Relaxed structures: Pnma BaCO3(001) on F-43m AlP(110)

3 cells of BaCO3(001) on 5 of AlP(110), with [010] along [001]; the film is strained by +2.7% and +2.6% in the plane and −2.5% along its normal. The learned potential PET-MAD placed the film on the substrate, for up to three pairs of terminations. DFT then relaxed up to 6 Å on each side of the interface, with the rest of the substrate held and the rest of the film rigid, and the same atoms of each slab alone.

The interface (50 Al, 30 Ba, 30 C, 90 O and 50 P atoms), relaxed in r2SCAN+rVV10:
250
Lattice="0 5.4636 0 -19.3167 0 0 0 0 53.76" pbc="T T F"
P -15.458 1.223 6.964
P -11.595 1.223 6.964
P -7.732 1.223 6.964
P -3.868 1.223 6.964
P -0.005 1.223 6.964
Al -17.389 2.326 7.572
Al -13.526 2.326 7.572
Al -9.663 2.326 7.572
Al -5.799 2.326 7.572
Al -1.936 2.326 7.572
Al -15.454 0.003 8.986
Al -11.591 0.003 8.986
Al -7.728 0.003 8.986
Al -3.864 0.003 8.986
Al -0.001 0.003 8.986
P -17.387 4.099 9.081
P -13.524 4.099 9.081
P -9.66 4.099 9.081
P -5.797 4.099 9.081
P -1.934 4.099 9.081
P -15.453 1.342 10.98
P -11.59 1.342 10.98
P -7.727 1.342 10.98
P -3.863 1.342 10.98
P 0 1.342 10.98
Al -17.384 2.717 11.018
Al -13.52 2.717 11.018
Al -9.657 2.717 11.018
Al -5.794 2.717 11.018
Al -1.93 2.717 11.018
Al -15.453 0 12.926
Al -11.59 0 12.926
Al -7.727 0 12.926
Al -3.863 0 12.926
Al 0 0 12.926
P -17.385 4.098 12.926
P -13.522 4.098 12.926
P -9.658 4.098 12.926
P -5.795 4.098 12.926
P -1.932 4.098 12.926
P -15.453 1.366 14.858
P -11.59 1.366 14.858
P -7.727 1.366 14.858
P -3.863 1.366 14.858
P 0 1.366 14.858
Al -17.385 2.732 14.858
Al -13.522 2.732 14.858
Al -9.658 2.732 14.858
Al -5.795 2.732 14.858
Al -1.932 2.732 14.858
Al -15.453 0 16.79
Al -11.59 0 16.79
Al -7.727 0 16.79
Al -3.863 0 16.79
Al 0 0 16.79
P -17.385 4.098 16.79
P -13.522 4.098 16.79
P -9.658 4.098 16.79
P -5.795 4.098 16.79
P -1.932 4.098 16.79
P -15.453 1.366 18.721
P -11.59 1.366 18.721
P -7.727 1.366 18.721
P -3.863 1.366 18.721
P 0 1.366 18.721
Al -17.385 2.732 18.721
Al -13.522 2.732 18.721
Al -9.658 2.732 18.721
Al -5.795 2.732 18.721
Al -1.932 2.732 18.721
P -13.533 4.131 20.598
P -5.809 4.082 20.638
Al -3.86 5.434 20.619
Al -11.575 5.45 20.611
Al -19.287 0.041 20.719
Al -15.485 0.028 20.706
Al -7.728 0.017 20.684
P -17.393 4.084 20.676
P -9.64 4.093 20.665
P -1.903 4.111 20.655
P -11.552 1.434 22.508
P -3.841 1.394 22.529
Al -13.552 2.727 22.478
Al -5.831 2.701 22.563
Al -1.892 2.737 22.586
Al -9.607 2.771 22.639
P -7.753 1.328 22.695
P -19.293 1.382 22.741
P -15.46 1.397 22.677
Al -17.352 2.835 22.709
Al -11.498 5.085 23.919
Al -3.774 5.107 24.035
P -13.483 4.08 24.338
P -5.81 4.151 24.38
Al -15.304 0.012 24.628
P -1.99 3.834 24.648
P -17.304 4.25 24.579
Al -7.834 5.301 24.578
Al -0.129 5.273 24.562
P -9.709 3.907 24.714
O -14.711 0.763 26.222
O -0.387 0.356 26.343
O -7.657 0.591 26.256
Ba -12.407 2.622 26.743
Ba -18.76 2.79 26.812
Ba -5.822 2.533 26.907
C -14.35 0.204 27.368
C -7.61 0.083 27.479
C -0.844 0.125 27.568
O -14.43 4.42 27.559
O -10.576 1.011 27.711
O -3.904 0.998 27.683
O -7.756 4.311 27.689
O -17.063 1.148 27.916
O -1.224 4.435 27.915
O -11.283 4.403 28.218
O -4.676 4.419 28.19
O -13.875 1 28.268
O -7.355 0.917 28.425
O -0.825 1.101 28.395
O -17.667 4.508 28.389
C -10.629 0.014 28.509
C -4.039 0.03 28.512
C -17.019 0.122 28.674
Ba -9.296 2.761 29.397
Ba -2.76 2.783 29.426
Ba -15.694 2.851 29.434
O -10.069 0.082 29.677
O -3.583 0.13 29.717
O -16.386 0.161 29.802
Ba -19.005 5.443 30.82
Ba -6.105 5.424 30.816
Ba -12.597 5.456 30.786
O -17.995 2.694 30.899
O -11.557 2.693 30.896
O -5.103 2.693 30.895
O -14.847 1.602 31.71
O -8.408 1.602 31.71
O -1.969 1.602 31.71
O -14.435 3.792 31.735
O -7.997 3.792 31.735
O -1.558 3.792 31.735
C -17.869 2.691 32.177
C -11.43 2.691 32.177
C -4.991 2.691 32.177
C -14.654 2.694 32.38
C -8.215 2.694 32.38
C -1.776 2.694 32.38
O -17.658 3.787 32.82
O -11.219 3.787 32.82
O -4.78 3.787 32.82
O -18.057 1.602 32.851
O -11.618 1.602 32.851
O -5.179 1.602 32.851
O -14.713 2.689 33.667
O -8.274 2.689 33.667
O -1.835 2.689 33.667
Ba -15.753 5.427 33.712
Ba -9.314 5.427 33.712
Ba -2.875 5.427 33.712
Ba -18.9 2.703 35.195
Ba -12.461 2.703 35.195
Ba -6.022 2.703 35.195
O -13.499 5.451 35.238
O -7.061 5.451 35.238
O -0.622 5.451 35.238
O -16.575 1.073 36.056
O -10.136 1.073 36.056
O -3.697 1.073 36.056
O -17.001 4.339 36.086
O -10.562 4.339 36.086
O -4.123 4.339 36.086
C -13.56 5.439 36.528
C -7.121 5.439 36.528
C -0.682 5.439 36.528
C -16.782 5.441 36.726
C -10.343 5.441 36.726
C -3.904 5.441 36.726
O -13.367 1.069 37.199
O -6.928 1.069 37.199
O -0.489 1.069 37.199
O -13.774 4.338 37.172
O -7.336 4.338 37.172
O -0.897 4.338 37.172
O -16.719 5.446 38.018
O -10.28 5.446 38.018
O -3.842 5.446 38.018
Ba -15.679 2.705 38.063
Ba -9.24 2.705 38.063
Ba -2.801 2.705 38.063
Ba -18.97 5.432 39.545
Ba -12.531 5.432 39.545
Ba -6.093 5.432 39.545
O -17.931 2.69 39.588
O -11.492 2.69 39.588
O -5.053 2.69 39.588
O -14.847 1.602 40.408
O -8.408 1.602 40.408
O -1.969 1.602 40.408
O -14.435 3.792 40.434
O -7.997 3.792 40.434
O -1.558 3.792 40.434
C -17.869 2.691 40.876
C -11.43 2.691 40.876
C -4.991 2.691 40.876
C -14.654 2.694 41.078
C -8.215 2.694 41.078
C -1.776 2.694 41.078
O -18.057 1.602 41.55
O -11.618 1.602 41.55
O -5.179 1.602 41.55
O -17.658 3.787 41.519
O -11.219 3.787 41.519
O -4.78 3.787 41.519
O -14.737 2.692 42.361
O -8.298 2.692 42.361
O -1.859 2.692 42.361
Ba -15.764 5.448 42.425
Ba -9.325 5.448 42.425
Ba -2.887 5.448 42.425
Ba -18.904 2.736 43.867
Ba -12.465 2.736 43.867
Ba -6.026 2.736 43.867
O -13.455 5.454 43.889
O -7.016 5.454 43.889
O -0.577 5.454 43.889
O -16.834 1.11 44.818
O -10.395 1.11 44.818
O -3.956 1.11 44.818
O -16.849 4.341 44.834
O -10.41 4.341 44.834
O -3.971 4.341 44.834
C -13.627 0 45.174
C -7.188 0 45.174
C -0.749 0 45.174
C -16.766 5.461 45.494
C -10.327 5.461 45.494
C -3.888 5.461 45.494
O -13.697 1.13 45.787
O -7.258 1.13 45.787
O -0.819 1.13 45.787
O -13.715 4.344 45.803
O -7.276 4.344 45.803
O -0.837 4.344 45.803
Ba -15.603 2.726 46.537
Ba -9.165 2.726 46.537
Ba -2.726 2.726 46.537
O -16.553 0.005 46.744
O -10.114 0.005 46.744
O -3.675 0.005 46.744

The strained slab of Pnma BaCO3(001) alone (30 Ba, 30 C and 90 O atoms), relaxed in r2SCAN+rVV10:
150
Lattice="0 5.4636 0 -19.3167 0 0 0 0 33.6" pbc="T T F"
O -13.296 0.072 6.692
O -6.857 0.072 6.692
O -0.419 0.072 6.692
Ba -18.782 2.793 6.881
Ba -12.343 2.793 6.88
Ba -5.904 2.793 6.88
O -16.875 1.195 7.638
O -10.436 1.195 7.637
O -3.997 1.195 7.638
O -16.888 4.407 7.622
O -10.448 4.407 7.62
O -4.01 4.407 7.621
C -13.5 0.066 7.946
C -7.061 0.065 7.946
C -0.623 0.065 7.946
C -10.364 0.064 8.25
C -3.925 0.064 8.25
C -16.803 0.064 8.25
O -13.568 1.18 8.62
O -7.13 1.179 8.62
O -0.691 1.179 8.62
O -13.576 4.408 8.606
O -7.137 4.407 8.607
O -0.699 4.407 8.607
O -16.634 0.054 9.537
O -10.196 0.053 9.537
O -3.757 0.054 9.537
Ba -15.638 2.803 9.553
Ba -9.199 2.803 9.553
Ba -2.76 2.803 9.553
Ba -18.939 0.05 10.998
Ba -12.5 0.05 10.998
Ba -6.061 0.05 10.998
O -17.912 2.752 11.065
O -11.473 2.752 11.065
O -5.034 2.752 11.065
O -14.805 1.667 11.882
O -8.366 1.667 11.882
O -1.927 1.667 11.882
O -14.394 3.857 11.907
O -7.955 3.857 11.907
O -1.516 3.857 11.907
C -17.828 2.756 12.349
C -11.389 2.756 12.349
C -4.95 2.756 12.349
C -14.612 2.759 12.552
C -8.174 2.759 12.552
C -1.735 2.759 12.552
O -18.016 1.667 13.023
O -11.577 1.667 13.023
O -5.138 1.667 13.023
O -17.617 3.852 12.992
O -11.178 3.852 12.992
O -4.739 3.852 12.992
O -14.671 2.753 13.839
O -8.232 2.753 13.839
O -1.793 2.753 13.839
Ba -15.711 0.028 13.884
Ba -9.272 0.028 13.884
Ba -2.833 0.028 13.884
O -13.458 0.052 15.41
O -7.019 0.052 15.41
O -0.58 0.052 15.41
Ba -18.858 2.767 15.367
Ba -12.419 2.767 15.367
Ba -5.98 2.767 15.367
O -16.534 1.137 16.227
O -10.095 1.137 16.227
O -3.656 1.137 16.227
O -16.959 4.404 16.258
O -10.52 4.404 16.258
O -4.081 4.404 16.258
C -13.518 0.04 16.7
C -7.079 0.04 16.7
C -0.64 0.04 16.7
C -16.741 0.042 16.898
C -10.302 0.042 16.898
C -3.863 0.042 16.898
O -13.733 4.402 17.343
O -7.294 4.402 17.343
O -0.855 4.402 17.343
O -13.325 1.133 17.371
O -6.886 1.133 17.371
O -0.447 1.133 17.371
O -16.678 0.047 18.19
O -10.239 0.047 18.19
O -3.8 0.047 18.19
Ba -15.637 2.77 18.235
Ba -9.198 2.77 18.235
Ba -2.759 2.77 18.235
Ba -18.929 0.033 19.717
Ba -12.49 0.033 19.717
Ba -6.051 0.033 19.717
O -17.89 2.754 19.76
O -11.451 2.754 19.76
O -5.012 2.754 19.76
O -14.805 1.667 20.581
O -8.366 1.667 20.581
O -1.927 1.667 20.581
O -14.394 3.857 20.606
O -7.955 3.857 20.606
O -1.516 3.857 20.606
C -17.828 2.756 21.048
C -11.389 2.756 21.048
C -4.95 2.756 21.048
C -14.612 2.759 21.25
C -8.174 2.759 21.25
C -1.735 2.759 21.25
O -18.016 1.667 21.722
O -11.577 1.667 21.722
O -5.138 1.667 21.722
O -17.617 3.852 21.691
O -11.178 3.852 21.691
O -4.739 3.852 21.691
O -14.695 2.757 22.533
O -8.257 2.757 22.533
O -1.818 2.757 22.533
Ba -15.723 0.049 22.597
Ba -9.284 0.049 22.597
Ba -2.845 0.049 22.597
Ba -18.862 2.8 24.039
Ba -12.423 2.8 24.039
Ba -5.984 2.8 24.039
O -13.413 0.055 24.061
O -6.974 0.055 24.061
O -0.536 0.055 24.061
O -16.792 1.174 24.99
O -10.353 1.174 24.99
O -3.914 1.174 24.99
O -16.808 4.406 25.006
O -10.369 4.406 25.006
O -3.93 4.406 25.006
C -13.586 0.064 25.346
C -7.147 0.064 25.346
C -0.708 0.064 25.346
C -16.724 0.062 25.666
C -10.286 0.062 25.666
C -3.847 0.062 25.666
O -13.655 1.195 25.959
O -7.216 1.195 25.959
O -0.777 1.195 25.959
O -13.673 4.409 25.975
O -7.234 4.409 25.975
O -0.795 4.409 25.975
Ba -15.562 2.79 26.709
Ba -9.123 2.79 26.709
Ba -2.684 2.79 26.709
O -16.512 0.07 26.916
O -10.073 0.07 26.916
O -3.634 0.07 26.916
